Relaxed structures: amorphous In69Hf21W10 oxide

A learned potential made each cell by melting and quenching, and DFT then relaxed it at 0 K.

A cell of the glass, with its volume free (Hf7In24O62W4), relaxed in r2SCAN+rVV10:
97
Lattice="10.7859 0 0 0 10.7859 0 0 0 10.7859" pbc="T T T"
O 7.784 0.335 0.035
O 8.116 3.09 0.253
O 6.65 8.63 0.495
O 4.12 9.539 0.536
O 8.646 5.985 0.687
In 9.94 4.248 0.763
In 2.428 5.024 0.796
Hf 2.658 8.177 1.031
In 10.728 10.212 1.117
W 7.203 1.625 1.262
O 1.165 6.81 1.402
Hf 8.348 7.922 1.428
O 5.886 0.415 1.629
Hf 7.095 4.932 1.56
O 0.923 3.938 1.699
O 3.516 1.898 1.836
O 6.203 3.097 2.001
O 0.371 1.106 2.322
In 5.292 9.083 2.276
O 1.585 9.379 2.338
O 6.564 6.56 2.478
O 9.658 9.062 2.493
O 8.76 4.14 2.648
O 3.877 7.61 2.62
O 8.233 1.291 2.71
O 3.391 4.701 2.721
In 2.326 0.533 2.988
In 0.32 7.656 3.212
O 7.099 9.143 3.288
In 4.585 2.801 3.401
O 9.063 6.738 3.382
O 4.123 10.33 3.598
In 1.694 3.944 3.731
In 10.031 1.424 4.026
In 4.206 6.158 4.118
O 0.64 5.713 4.212
Hf 9.47 4.923 4.345
In 7.013 0.152 4.409
O 2.741 2.207 4.38
In 7.324 7.357 4.411
O 5.36 4.494 4.472
O 5.845 1.811 4.826
O 0.068 3.218 4.874
O 0.869 0.282 5.03
O 8.888 0.174 5.238
O 2.841 7.354 5.225
In 3.952 9.123 5.222
O 0.162 7.986 5.273
O 8.608 3.156 5.415
O 5.477 7.537 5.39
O 7.775 5.544 5.546
In 6.61 3.584 5.787
O 2.565 4.788 5.976
O 5.875 10.123 5.982
In 10.38 9.752 6.06
In 2.067 1.449 6.271
Hf 1.314 6.593 6.275
O 8.237 7.878 6.399
O 10.138 5.434 6.45
O 3.364 10.52 6.65
Hf 9.888 3.38 6.976
In 5.127 0.925 7.224
O 3.612 2.597 7.263
In 6.303 8.553 7.263
W 8.472 6.26 7.368
O 6.414 2.51 7.557
O 1.06 2.964 7.555
O 1.509 8.182 7.631
W 2.976 4.325 7.782
O 8.282 4.41 7.949
O 4.552 5.187 7.929
O 9.538 1.747 8.018
O 9.778 9.507 7.963
O 1.284 0.531 8.116
O 1.719 5.599 8.167
O 6.894 6.654 8.262
O 6.75 10.267 8.499
O 9.659 6.692 8.602
In 2.786 9.662 8.558
O 4.772 8.505 8.761
In 8.67 0.089 8.916
O 4.181 0.395 9.185
In 0.07 8.259 9.22
W 0.557 1.827 9.291
In 6.843 3.495 9.296
In 5.096 6.555 9.532
O 10.67 3.527 9.704
O 3.045 3.842 9.748
O 10.245 0.69 10.243
O 1.588 9.2 10.304
Hf 5.754 10.266 10.305
O 5.885 1.876 10.353
O 1.782 1.579 10.528
O 6.082 4.998 10.549
In 3.813 2.035 10.602
O 3.416 6.612 10.695
O 9.512 8.737 10.747

A cell of the glass, with its volume free (Hf8In26O64W3), relaxed in r2SCAN+rVV10:
101
Lattice="11.0703 0 0 0 11.0703 0 0 0 11.0703" pbc="T T T"
O 7.329 2.847 0.258
In 5.49 6.544 0.831
O 4.378 1.907 0.882
O 2.35 8.302 1.141
O 10.062 10.929 1.061
Hf 8.489 1.359 1.152
O 6.948 8.092 1.238
O 1.659 10.967 1.251
O 6.753 0.32 1.363
O 1.55 3.511 1.41
In 5.581 9.62 1.427
O 10.66 7.046 1.473
In 0.291 9.257 1.691
O 9.943 2.676 1.762
In 3.618 3.867 1.795
In 10.756 4.647 1.808
O 8.546 5.182 1.789
In 0.627 1.56 1.876
Hf 8.64 7.276 1.993
O 5.412 4.93 2.092
O 2.521 5.775 2.244
O 4.563 7.798 2.388
Hf 5.431 1.374 2.7
W 2.825 7.432 2.798
O 7.179 2.511 2.898
O 9.478 8.952 3.03
O 4.694 10.6 2.982
In 7.083 4.651 3.277
O 1.306 8.557 3.349
O 8.756 0.503 3.431
O 3.855 2.53 3.367
O 10.642 5.313 3.743
O 7.649 6.666 3.728
O 0.932 0.997 3.932
O 7.094 9.504 4.285
W 8.811 10.016 4.433
O 3.032 7.215 4.573
O 5.919 1.095 4.715
In 1.477 9.955 4.81
In 2.668 1.768 4.903
Hf 7.707 2.028 4.905
O 9.664 2.883 4.927
In 5.211 10.181 5.098
O 7.004 3.963 5.212
O 10.586 10.244 5.31
O 3.238 10.788 5.267
W 10.659 4.582 5.369
In 7.1 7.363 5.63
O 0.889 3.126 5.673
O 8.592 0.343 5.888
Hf 10.723 1.301 5.883
O 5.233 8.233 5.85
O 8.83 8.568 5.869
O 0.899 5.566 6.145
O 3.694 2.831 6.335
O 9.269 5.203 6.273
In 3.345 7.655 6.627
O 1.381 0.765 6.659
O 1.505 8.816 6.651
O 7.314 2.173 6.968
In 2.32 4.2 7.014
O 4.982 10.932 7.118
In 10.508 8.783 7.162
In 7.563 4.269 7.329
In 5.242 1.92 7.378
O 3.546 5.807 7.5
O 6.855 6.298 7.46
O 10.001 1.955 7.585
In 2.817 10.8 7.659
In 8.343 0.626 8.248
O 3.692 8.884 8.354
O 10.08 10.399 8.428
O 5.711 3.695 8.547
O 9.927 7.338 8.543
O 1.265 3.83 8.697
O 7.338 9.301 8.716
O 8.867 4.218 8.974
In 4.871 5.574 9.028
In 7.812 7.369 9.048
In 5.484 10.055 8.998
O 3.818 1.359 9.076
O 6.485 0.852 9.211
In 10.531 2.954 9.313
O 1.843 10.332 9.518
O 1.669 6.717 9.917
O 9.256 1.254 10.201
O 6.574 5.857 10.208
Hf 2.72 8.461 10.22
Hf 10.925 10.925 10.191
In 5.562 2.427 10.282
O 4.353 7.258 10.334
Hf 10.738 6.981 10.359
O 0.825 1.644 10.456
In 1.885 4.613 10.457
O 3.919 4.425 10.739
O 0.137 8.907 10.674
In 2.904 0.71 10.828
In 8.175 4.662 10.835
O 10.8 4.861 10.791
O 4.322 9.967 10.835
O 8.763 6.916 10.907

A cell of the glass, with its volume free (Hf7In24O62W4), relaxed in r2SCAN+rVV10:
97
Lattice="10.831 0 0 0 10.831 0 0 0 10.831" pbc="T T T"
In 3.868 6.443 0.06
O 7.813 4.67 0.202
O 5.793 2.461 0.279
O 7.478 9.931 0.267
O 5.002 8.081 0.419
In 0.886 9.401 0.423
O 0.401 4.446 0.546
O 10.058 7.68 0.621
O 2.799 4.838 0.655
In 8.9 0.399 0.997
In 9.424 3.565 0.974
O 2.026 7.672 0.994
In 3.983 1.242 1.097
W 6.254 3.955 1.26
In 8.119 6.83 1.287
O 2.406 10.539 1.581
O 2.33 2.581 1.75
In 0.507 6.308 1.729
O 6.42 5.786 2.018
O 10.516 10.207 2.003
O 9.421 5.369 2.199
O 9.919 1.973 2.262
O 7.534 3.144 2.269
O 4.916 3.763 2.431
In 3.224 8.653 2.476
In 0.998 1.14 2.552
O 3.946 6.487 2.619
In 2.974 4.496 2.793
O 8.014 0.082 3.013
O 4.78 0.904 3.027
O 7.731 8.021 2.985
O 5.181 8.758 3.007
O 10.465 7.487 3.471
Hf 9.432 9.196 3.459
O 1.345 5.531 3.606
Hf 5.709 6.868 3.623
In 8.348 2.032 3.86
In 6.479 9.869 4.113
In 9.494 5.465 4.24
O 2.35 8.811 4.329
O 1.153 1.459 4.583
O 3.433 3.407 4.607
Hf 4.699 1.816 4.715
O 9.581 3.491 4.77
O 7.454 5.855 4.829
O 10.696 9.971 4.806
In 1.067 7.315 5.042
O 6.509 2.799 5.129
O 4.669 5.795 5.223
O 8.344 9.28 5.227
O 5.986 8.132 5.404
In 1.847 10.445 5.575
O 6.045 0.351 5.662
O 9.002 1.194 5.69
O 3.474 0.835 5.994
Hf 10.81 2.395 5.956
O 10.137 6.365 6.021
Hf 2.998 4.671 6.1
In 6.269 4.623 6.162
O 1.12 4.044 6.315
In 7.919 7.417 6.267
O 2.416 6.607 6.566
Hf 9.672 10.142 6.595
In 4.664 7.353 6.848
O 0.892 8.851 6.864
In 7.36 1.733 7.038
O 3.453 9.06 7.057
O 0.367 0.672 7.191
O 4.308 4.02 7.35
In 4.787 10.604 7.305
O 6.427 6.377 7.462
O 8.951 8.575 7.631
In 10.715 5.104 7.771
O 10.063 2.991 7.855
O 6.996 3.686 7.949
O 8.613 0.402 8.053
O 5.675 1.317 8.222
W 2.03 8.105 8.218
O 5.893 9.145 8.513
O 9.17 5.925 8.79
O 3.538 7.098 8.842
O 0.724 7.036 8.851
Hf 10.126 1.304 9.034
O 1.665 4.326 8.953
In 5.116 3.089 9.08
In 7.204 5.514 9.211
O 2.033 9.405 9.415
In 9.431 7.949 9.481
O 10.227 10.211 10.015
O 3.37 2.456 10.125
O 7.381 7.511 10.226
W 6.003 9.266 10.317
O 0.757 1.993 10.371
O 5.375 4.928 10.36
O 8.874 1.98 10.481
W 1.834 3.476 10.498
O 4.892 10.633 10.633

A cell of the glass, with its volume free (Hf8In24O61W3), relaxed in r2SCAN+rVV10:
96
Lattice="10.7879 0 0 0 10.7879 0 0 0 10.7879" pbc="T T T"
In 9.926 2.96 0.124
O 2.088 1.006 0.306
Hf 1.639 5.556 0.267
In 3.846 10.577 0.341
In 4.344 6.983 0.369
In 9.927 8.308 0.55
O 8.267 9.602 0.545
O 0.776 7.185 0.961
O 6.232 7.289 1.044
O 3.338 8.734 1.081
O 7.103 1.185 1.218
O 9.897 1.244 1.188
O 0.091 4.497 1.187
In 3.369 2.782 1.524
In 6.701 3.161 1.508
O 2.961 6.174 1.734
O 8.917 6.88 1.802
O 0.222 9.406 1.995
In 0.886 0.621 2.08
O 4.261 0.896 2.108
O 4.959 4.009 2.176
In 8.47 0.056 2.356
Hf 1.902 8.166 2.414
O 8.309 3.87 2.647
O 1.803 2.373 2.808
Hf 9.814 5.339 2.75
In 7.191 7.406 2.867
O 2.393 10.201 3.112
O 8.207 9.089 3.723
O 0.31 6.69 3.786
O 5.327 9.795 3.755
W 3.915 0.167 3.925
O 10.241 0.756 3.853
In 4.501 5.148 3.866
O 5.533 6.959 3.938
O 7.422 1.091 3.987
O 10.469 3.897 4.051
O 2.571 4.578 4.164
O 2.759 7.701 4.16
In 8.901 2.52 4.29
O 8.438 6.188 4.372
O 4.302 1.792 4.634
Hf 1.36 3.084 4.706
In 9.688 7.928 4.81
O 0.477 9.318 5.047
O 5.846 4.201 5.1
O 1.798 1.07 5.217
Hf 4.434 8.157 5.246
In 7.146 10.242 5.294
In 1.815 6.196 5.378
O 3.609 10.061 5.516
W 0.216 0.221 5.578
In 7.472 5.211 5.924
O 10.523 2.145 6.014
In 5.86 2.377 6.005
O 3.988 6.247 5.98
O 7.927 3.046 6.096
O 9.101 10.655 6.099
O 1.195 4.364 6.332
O 6.092 8.739 6.316
O 5.946 0.503 6.815
O 9.145 7.854 6.818
O 0.989 7.086 7.131
O 3.778 8.281 7.308
O 0.558 10.686 7.491
In 9.336 2.678 7.617
O 6.424 5.926 7.557
O 9.008 4.863 7.711
O 3.551 4.629 8.02
Hf 4.504 6.414 7.982
Hf 5.18 9.739 7.987
In 9.306 9.811 8.004
O 5.893 3.057 8.169
Hf 10.019 6.635 8.184
In 1.58 4.092 8.281
O 3.191 2.221 8.484
In 1.939 8.379 8.487
O 7.332 9.608 8.657
O 8.911 1.065 8.856
In 1.625 0.908 9.044
O 3.013 10.083 9.015
O 0.269 2.635 9.073
W 4.464 3.37 9.223
In 7.36 5.072 9.234
O 10.598 8.521 9.244
O 5.265 7.947 9.269
O 0.449 5.47 9.361
O 2.852 6.73 9.589
O 8.553 6.807 9.668
O 5.233 5.144 9.815
O 5.394 10.734 9.796
In 7.345 0.589 10.078
In 7.1 8.208 10.203
O 7.961 3.559 10.488
O 2.784 3.917 10.535
O 5 2.533 10.737

A cell of the glass, with its volume free (Hf7In24O62W4), relaxed in r2SCAN+rVV10:
97
Lattice="10.8557 0 0 0 10.8557 0 0 0 10.8557" pbc="T T T"
In 5.995 10.42 0.145
In 3.971 3.171 0.223
O 0.163 5.43 0.281
O 2.987 6.546 0.272
O 8.287 4.966 0.473
In 7.737 6.933 0.948
O 9.596 7.716 0.964
O 1.193 9.311 1.025
O 4.044 9.613 0.981
W 1.725 5.545 1.099
In 7.482 3.156 1.235
O 6.821 8.879 1.318
O 5.72 6.422 1.505
O 1.137 1.384 1.583
O 9.484 10.49 1.649
O 5.329 3.419 1.709
O 6.543 0.855 1.759
O 9.244 2.567 1.964
O 2.411 4.183 2.093
In 2.325 10.587 2.273
O 1.346 6.738 2.38
In 4.883 8.263 2.367
In 10.626 8.563 2.524
In 7.73 10.254 2.812
Hf 10.372 1.336 2.865
In 5.3 1.874 3.119
In 5.294 5.125 3.207
O 7.083 3.953 3.419
O 3.6 0.792 3.516
O 3.898 6.676 3.51
O 3.086 8.99 3.602
O 0.38 10.353 3.613
O 9.409 5.61 3.689
O 5.972 9.334 3.839
O 8.771 8.699 3.974
O 8.92 0.681 4.25
O 4.244 3.547 4.227
In 2.14 3.666 4.174
O 0.573 2.39 4.322
W 2.267 7.353 4.416
O 0.568 8.019 4.427
O 6.674 6.227 4.452
W 8.209 4.874 4.678
O 1.874 5.639 4.791
O 6.052 1.129 4.924
In 4.418 10.289 5.002
O 8.953 3.302 5.194
In 7.087 8.134 5.206
Hf 10.082 9.739 5.29
Hf 7.895 1.624 5.891
In 4.614 2.587 6.047
O 2.759 7.952 6.033
O 0.518 0.098 6.282
O 2.287 3.37 6.303
O 8.386 5.811 6.319
O 8.286 10.345 6.292
O 6.536 3.335 6.379
O 3.805 0.701 6.541
In 0.511 2.145 6.467
O 5.385 8.965 6.471
O 10.595 8.42 6.827
O 9.484 1.905 7.325
O 7.684 8.045 7.269
In 4.217 7.446 7.449
O 5.854 6.047 7.652
O 7.111 1.256 7.794
In 6.828 9.962 7.849
In 0.476 6.792 7.924
O 2.659 6.058 7.974
In 0.656 9.905 8.035
W 7.655 6.375 8.056
O 4.191 2.881 8.175
Hf 2.317 4.094 8.238
O 0.348 4.69 8.284
O 1.664 1.98 8.427
In 6.298 3.278 8.525
Hf 3.586 0.825 8.562
O 7.987 4.518 8.565
O 2.569 10.007 8.715
O 9.388 6.557 8.881
Hf 8.766 1.306 9.139
O 5.278 10.732 9.122
O 4.371 8.032 9.414
O 0.689 8.246 9.448
O 10.573 0.198 9.557
O 8.033 10.228 9.691
Hf 9.616 4.662 9.823
O 7.04 6.994 9.762
O 10.009 2.726 10.02
O 5.232 4.387 9.995
O 7.278 2.26 10.181
In 5.067 6.346 10.304
In 1.035 1.819 10.447
O 2.201 4.003 10.352
In 2.607 8.709 10.414
O 3.29 1.328 10.573
In 9.898 9.412 10.68

A cell of the glass, with its volume free (Hf8In26O64W3), relaxed in r2SCAN+rVV10:
101
Lattice="11.062 0 0 0 11.062 0 0 0 11.062" pbc="T T T"
O 5.78 7.742 0.023
In 9.675 4.187 0.315
O 8.81 7.124 0.281
O 2.364 4.516 0.372
O 10.843 2.384 0.469
O 6.121 4.937 0.65
In 1.335 6.314 0.681
O 5.657 1.578 0.768
W 6.934 0.167 0.994
O 2.628 1.559 1.256
In 4.376 8.587 1.342
O 2.291 9.031 1.639
O 10.652 5.531 1.672
O 8.562 3.432 1.892
O 5.702 10.278 1.857
O 8.482 0.043 1.988
In 9.861 1.819 2.334
In 9.209 7.055 2.358
O 0.409 0.367 2.546
In 6.746 4.333 2.553
O 1.983 6.342 2.664
O 7.777 8.594 2.764
W 2.005 1.522 2.918
O 4.793 7.653 3.149
O 10.508 8.538 3.063
Hf 1.178 9.6 3.134
O 0.59 2.814 3.215
In 0.679 4.874 3.464
O 7.815 5.877 3.462
O 4.917 4.85 3.551
O 2.556 11.055 3.726
O 3.193 2.5 3.828
O 6.674 2.751 3.894
Hf 3.549 6.228 3.889
Hf 8.818 9.989 3.866
O 9.247 1.091 4.175
In 6.62 7.636 4.26
O 10.426 6.066 4.544
O 7.139 10.731 4.687
In 4.849 3.169 4.823
O 1.687 8.506 4.775
O 2.253 4.813 4.859
O 8.735 8.161 5.121
O 10.553 9.989 5.065
Hf 7.74 1.676 5.288
In 8.681 5.243 5.383
Hf 10.864 7.909 5.443
O 3.855 6.871 5.715
O 6.92 6.147 6.02
O 5.635 1.594 6.085
O 8.516 3.357 6.149
O 6.12 8.512 6.141
In 5.667 10.513 6.223
O 3.438 10.494 6.401
O 4.474 4.246 6.638
In 2.794 8.378 6.697
Hf 2.192 4.196 6.756
O 1.179 7.006 6.776
O 8.331 0.586 6.917
O 0.811 0.68 6.956
In 10.142 10.652 7.035
O 2.779 2.271 7.067
O 0.307 4.05 7.138
In 8.053 7.782 7.08
In 5.195 6.29 7.17
O 9.325 5.874 7.419
O 10.119 8.528 7.355
W 2.459 0.419 7.66
In 4.914 2.593 7.896
In 9.383 3.739 8.089
O 4.18 7.919 8.213
O 6.345 10.476 8.198
In 0.225 6.114 8.333
O 1.962 9.877 8.492
O 4.083 0.729 8.636
O 6.838 2.406 8.613
O 2.451 4.947 8.635
O 9.66 1.849 8.832
Hf 7.823 0.642 8.941
O 5.68 5.62 9.091
O 7.635 7.862 9.068
O 9.45 10.416 9.123
In 5.46 9.053 9.414
O 1.742 1.323 9.552
O 10.882 4.567 9.721
O 4.397 3.135 9.933
In 1.499 3.356 9.99
O 8.162 4.551 9.962
O 0.458 7.398 10.037
In 9.712 8.586 10.074
In 10.794 0.736 10.241
In 3.934 5.345 10.24
Hf 7.098 6.393 10.421
In 1.985 9.047 10.474
In 6.564 3.184 10.556
O 7.089 10.209 10.586
In 3.854 1.097 10.707
O 3.947 10.001 10.711
O 7.946 1.483 10.904
O 3.111 7.203 10.982
O 0.128 9.915 11.026
